Relaxed structures: P-3m1 CaO2H2(0001) on P63/mmc MoTe2(0001)

7 cells of CaO2H2(0001) on 7 of MoTe2(0001), with [4-510] along [5-4-10]; the film is strained by −0.8% and −0.8% in the plane and +0.6% along its normal. The learned potential PET-MAD placed the film on the substrate, for up to three pairs of terminations. DFT then relaxed up to 6 Å on each side of the interface, with the rest of the substrate held and the rest of the film rigid, and the same atoms of each slab alone.

The interface (28 Ca, 56 H, 28 Mo, 56 O and 56 Te atoms), relaxed in r2SCAN+rVV10:
224
Lattice="-1.7729 9.2123 0 -7.0916 -6.1415 0 0 0 60.48" pbc="T T F"
Te -7.097 -2.047 7.262
Te -3.551 -2.047 7.262
Te -5.324 1.024 7.262
Te -1.778 1.024 7.262
Te -7.097 4.094 7.262
Te -3.551 4.094 7.262
Te -1.778 7.165 7.262
Mo -7.099 -4.094 9.051
Mo -5.326 -1.023 9.051
Mo -1.78 -1.023 9.051
Mo -7.099 2.048 9.051
Mo -3.553 2.048 9.051
Mo -5.326 5.119 9.051
Mo -1.78 5.119 9.051
Te -7.098 -2.047 10.845
Te -3.552 -2.047 10.845
Te -5.325 1.023 10.845
Te -1.779 1.023 10.845
Te -7.098 4.094 10.845
Te -3.552 4.094 10.845
Te -1.779 7.165 10.845
Te -7.092 -4.094 14.323
Te -5.319 -1.024 14.323
Te -1.773 -1.024 14.323
Te -7.092 2.047 14.323
Te -3.546 2.047 14.323
Te -5.319 5.118 14.323
Te -1.773 5.118 14.323
Mo -7.092 -2.047 16.118
Mo -3.546 -2.047 16.118
Mo -5.319 1.024 16.118
Mo -1.773 1.024 16.118
Mo -7.092 4.094 16.118
Mo -3.546 4.094 16.118
Mo -1.773 7.165 16.118
Te -7.092 -4.094 17.914
Te -5.319 -1.024 17.914
Te -1.773 -1.024 17.914
Te -7.092 2.047 17.914
Te -3.546 2.047 17.914
Te -5.319 5.118 17.914
Te -1.773 5.118 17.914
Te -7.092 -2.047 21.443
Te -3.546 -2.047 21.443
Te -5.319 1.024 21.443
Te -1.773 1.024 21.443
Te -7.092 4.094 21.443
Te -3.546 4.094 21.443
Te -1.773 7.165 21.443
Mo -7.092 -4.094 23.238
Mo -5.319 -1.024 23.238
Mo -1.773 -1.024 23.238
Mo -7.092 2.047 23.238
Mo -3.546 2.047 23.238
Mo -5.319 5.118 23.238
Mo -1.773 5.118 23.238
Te -7.092 -2.047 25.033
Te -3.546 -2.047 25.033
Te -5.319 1.024 25.033
Te -1.773 1.024 25.033
Te -7.092 4.094 25.033
Te -3.546 4.094 25.033
Te -1.773 7.165 25.033
Te -7.088 -4.098 28.507
Te -5.311 -1.025 28.507
Te -1.768 -1.02 28.507
Te -7.083 2.049 28.507
Te -3.545 2.046 28.507
Te -5.318 5.122 28.507
Te -1.768 5.119 28.508
Mo -7.082 -2.054 30.297
Mo -3.538 -2.045 30.302
Mo -5.316 1.019 30.302
Mo -1.773 1.025 30.302
Mo -7.088 4.094 30.303
Mo -3.55 4.092 30.297
Mo -1.767 7.172 30.297
Te -7.091 -4.097 32.094
Te -5.314 -1.031 32.094
Te -1.762 -1.018 32.094
Te -7.083 2.047 32.095
Te -3.55 2.051 32.093
Te -5.316 5.123 32.094
Te -1.768 5.118 32.069
H -6.119 -3.179 34.634
H -2.791 -1.893 34.628
H -5.625 0.278 34.629
H -2.329 1.657 34.631
H -8.398 2.482 34.629
H -5.074 3.826 34.635
H -1.801 5.129 34.682
O -6.104 -3.183 35.593
O -2.821 -1.893 35.587
O -5.613 0.314 35.587
O -2.305 1.631 35.589
O -8.406 2.502 35.588
O -5.088 3.808 35.594
O -1.806 5.135 35.641
Ca -4.082 -3.495 36.727
Ca -3.579 0.018 36.715
Ca -0.284 1.338 36.722
Ca -6.369 2.21 36.722
Ca -2.57 7.039 36.75
Ca -6.868 -1.296 36.755
Ca -3.072 3.522 36.755
O -4.833 -1.591 37.886
O -1.557 -0.264 37.883
O -7.629 0.611 37.897
O -4.346 1.908 37.884
O -1.04 3.227 37.898
O -7.125 4.111 37.877
O -3.84 5.428 37.898
H -4.819 -1.587 38.849
H -1.569 -0.258 38.846
H -4.353 1.895 38.848
H -7.128 4.108 38.84
H -7.627 0.624 38.86
H -1.033 3.213 38.862
H -3.844 5.423 38.862
H -6.105 -3.197 39.397
H -2.815 -1.89 39.397
H -5.612 0.304 39.396
H -2.319 1.628 39.397
H -8.402 2.507 39.397
H -5.103 3.813 39.397
H -1.803 5.132 39.397
O -6.114 -3.2 40.36
O -2.822 -1.884 40.36
O -5.608 0.309 40.36
O -2.315 1.625 40.36
O -8.394 2.503 40.36
O -5.101 3.819 40.36
O -1.809 5.135 40.36
Ca -4.088 -3.493 41.52
Ca -6.874 -1.299 41.52
Ca -3.582 0.017 41.52
Ca -0.289 1.333 41.52
Ca -6.368 2.21 41.52
Ca -3.075 3.526 41.52
Ca -2.568 7.036 41.52
O -4.849 -1.593 42.681
O -1.556 -0.277 42.681
O -7.635 0.6 42.681
O -4.342 1.916 42.681
O -1.049 3.232 42.681
O -7.128 4.11 42.681
O -3.835 5.426 42.681
H -4.846 -1.592 43.648
H -1.554 -0.276 43.648
H -7.632 0.601 43.648
H -4.34 1.917 43.648
H -1.047 3.234 43.648
H -7.125 4.111 43.648
H -3.833 5.427 43.648
H -6.113 -3.198 44.151
H -2.821 -1.882 44.151
H -5.607 0.311 44.151
H -2.314 1.627 44.151
H -8.393 2.505 44.151
H -5.1 3.821 44.151
H -1.808 5.137 44.151
O -6.114 -3.2 45.118
O -2.822 -1.884 45.118
O -5.608 0.309 45.118
O -2.315 1.625 45.118
O -8.394 2.503 45.118
O -5.101 3.819 45.118
O -1.809 5.135 45.118
Ca -4.088 -3.493 46.278
Ca -6.874 -1.299 46.278
Ca -3.582 0.017 46.278
Ca -0.289 1.333 46.278
Ca -6.368 2.21 46.278
Ca -3.075 3.526 46.278
Ca -2.568 7.036 46.278
O -4.849 -1.593 47.439
O -1.556 -0.277 47.439
O -7.635 0.6 47.439
O -4.342 1.916 47.439
O -1.049 3.232 47.439
O -7.128 4.11 47.439
O -3.835 5.426 47.439
H -4.845 -1.591 48.4
H -1.552 -0.275 48.4
H -7.631 0.602 48.4
H -4.338 1.918 48.4
H -1.046 3.234 48.4
H -7.124 4.112 48.4
H -3.832 5.428 48.4
H -6.105 -3.193 48.98
H -2.813 -1.877 48.98
H -5.599 0.316 48.98
H -2.306 1.632 48.98
H -8.385 2.51 48.98
H -5.092 3.826 48.98
H -1.8 5.142 48.98
O -6.109 -3.19 49.941
O -2.817 -1.874 49.941
O -5.603 0.319 49.941
O -2.31 1.635 49.941
O -8.389 2.513 49.941
O -5.096 3.829 49.941
O -1.804 5.145 49.941
Ca -4.082 -3.482 51.103
Ca -6.869 -1.289 51.103
Ca -3.576 0.027 51.103
Ca -0.283 1.343 51.103
Ca -6.362 2.22 51.103
Ca -3.069 3.537 51.103
Ca -2.563 7.046 51.103
O -4.843 -1.584 52.247
O -1.551 -0.268 52.247
O -7.63 0.609 52.247
O -4.337 1.925 52.247
O -1.044 3.242 52.247
O -7.123 4.119 52.247
O -3.83 5.435 52.247
H -4.832 -1.579 53.205
H -1.54 -0.263 53.205
H -7.618 0.614 53.205
H -4.326 1.93 53.205
H -1.033 3.247 53.205
H -7.112 4.124 53.205
H -3.819 5.44 53.205

The strained slab of P-3m1 CaO2H2(0001) alone (28 Ca, 56 H and 56 O atoms), relaxed in r2SCAN+rVV10:
140
Lattice="-1.7729 9.2123 0 -7.0916 -6.1415 0 0 0 32" pbc="T T F"
H -6.11 -3.204 6.706
H -2.818 -1.888 6.706
H -5.604 0.306 6.706
H -2.311 1.622 6.706
H -8.39 2.499 6.706
H -5.097 3.815 6.706
H -1.805 5.131 6.706
O -6.114 -3.2 7.664
O -2.821 -1.884 7.664
O -5.607 0.31 7.664
O -2.314 1.626 7.664
O -8.393 2.503 7.664
O -5.101 3.819 7.664
O -1.808 5.135 7.664
Ca -4.087 -3.492 8.81
Ca -6.873 -1.299 8.81
Ca -3.581 0.017 8.81
Ca -0.288 1.333 8.81
Ca -6.367 2.21 8.81
Ca -3.074 3.526 8.81
Ca -2.568 7.036 8.81
O -4.847 -1.591 9.965
O -1.555 -0.275 9.965
O -7.633 0.602 9.965
O -4.341 1.918 9.965
O -1.048 3.234 9.965
O -7.127 4.112 9.965
O -3.834 5.428 9.965
H -4.848 -1.593 10.928
H -1.555 -0.277 10.928
H -7.634 0.6 10.928
H -4.341 1.916 10.928
H -1.049 3.232 10.928
H -7.127 4.109 10.928
H -3.835 5.425 10.928
H -6.121 -3.2 11.497
H -2.828 -1.884 11.497
H -5.614 0.309 11.497
H -2.322 1.625 11.497
H -8.4 2.502 11.497
H -5.108 3.818 11.497
H -1.815 5.134 11.497
O -6.124 -3.199 12.46
O -2.831 -1.883 12.46
O -5.617 0.311 12.46
O -2.324 1.627 12.46
O -8.403 2.504 12.46
O -5.11 3.82 12.46
O -1.818 5.136 12.46
Ca -4.097 -3.491 13.621
Ca -6.883 -1.297 13.621
Ca -3.591 0.019 13.621
Ca -0.298 1.335 13.621
Ca -6.377 2.212 13.621
Ca -3.084 3.528 13.621
Ca -2.578 7.038 13.621
O -4.858 -1.592 14.781
O -1.565 -0.276 14.781
O -7.644 0.602 14.781
O -4.351 1.918 14.781
O -1.059 3.234 14.781
O -7.137 4.111 14.781
O -3.845 5.427 14.781
H -4.855 -1.59 15.748
H -1.563 -0.274 15.748
H -7.641 0.603 15.748
H -4.349 1.919 15.748
H -1.056 3.235 15.748
H -7.135 4.113 15.748
H -3.842 5.429 15.748
H -6.122 -3.196 16.251
H -2.83 -1.88 16.251
H -5.616 0.313 16.251
H -2.323 1.629 16.251
H -8.402 2.507 16.251
H -5.109 3.823 16.251
H -1.817 5.139 16.251
O -6.124 -3.199 17.218
O -2.831 -1.883 17.218
O -5.617 0.311 17.218
O -2.324 1.627 17.218
O -8.403 2.504 17.218
O -5.11 3.82 17.218
O -1.818 5.136 17.218
Ca -4.097 -3.491 18.378
Ca -6.883 -1.297 18.378
Ca -3.591 0.019 18.378
Ca -0.298 1.335 18.378
Ca -6.377 2.212 18.378
Ca -3.084 3.528 18.378
Ca -2.578 7.038 18.378
O -4.858 -1.592 19.539
O -1.565 -0.276 19.539
O -7.644 0.602 19.539
O -4.351 1.918 19.539
O -1.059 3.234 19.539
O -7.137 4.111 19.539
O -3.845 5.427 19.539
H -4.854 -1.589 20.501
H -1.561 -0.273 20.501
H -7.64 0.604 20.501
H -4.347 1.92 20.501
H -1.055 3.236 20.501
H -7.133 4.113 20.501
H -3.841 5.429 20.501
H -6.115 -3.192 21.081
H -2.822 -1.876 21.081
H -5.608 0.318 21.081
H -2.316 1.634 21.081
H -8.394 2.511 21.081
H -5.101 3.827 21.081
H -1.809 5.143 21.081
O -6.119 -3.189 22.042
O -2.826 -1.873 22.042
O -5.612 0.321 22.042
O -2.319 1.637 22.042
O -8.398 2.514 22.042
O -5.105 3.83 22.042
O -1.813 5.146 22.042
Ca -4.092 -3.481 23.203
Ca -6.878 -1.287 23.203
Ca -3.585 0.029 23.203
Ca -0.293 1.345 23.203
Ca -6.371 2.222 23.203
Ca -3.079 3.538 23.203
Ca -2.572 7.048 23.203
O -4.853 -1.582 24.347
O -1.56 -0.266 24.347
O -7.639 0.611 24.347
O -4.346 1.927 24.347
O -1.054 3.243 24.347
O -7.132 4.121 24.347
O -3.84 5.437 24.347
H -4.842 -1.577 25.305
H -1.549 -0.261 25.305
H -7.628 0.616 25.305
H -4.335 1.932 25.305
H -1.043 3.248 25.305
H -7.121 4.126 25.305
H -3.829 5.442 25.305
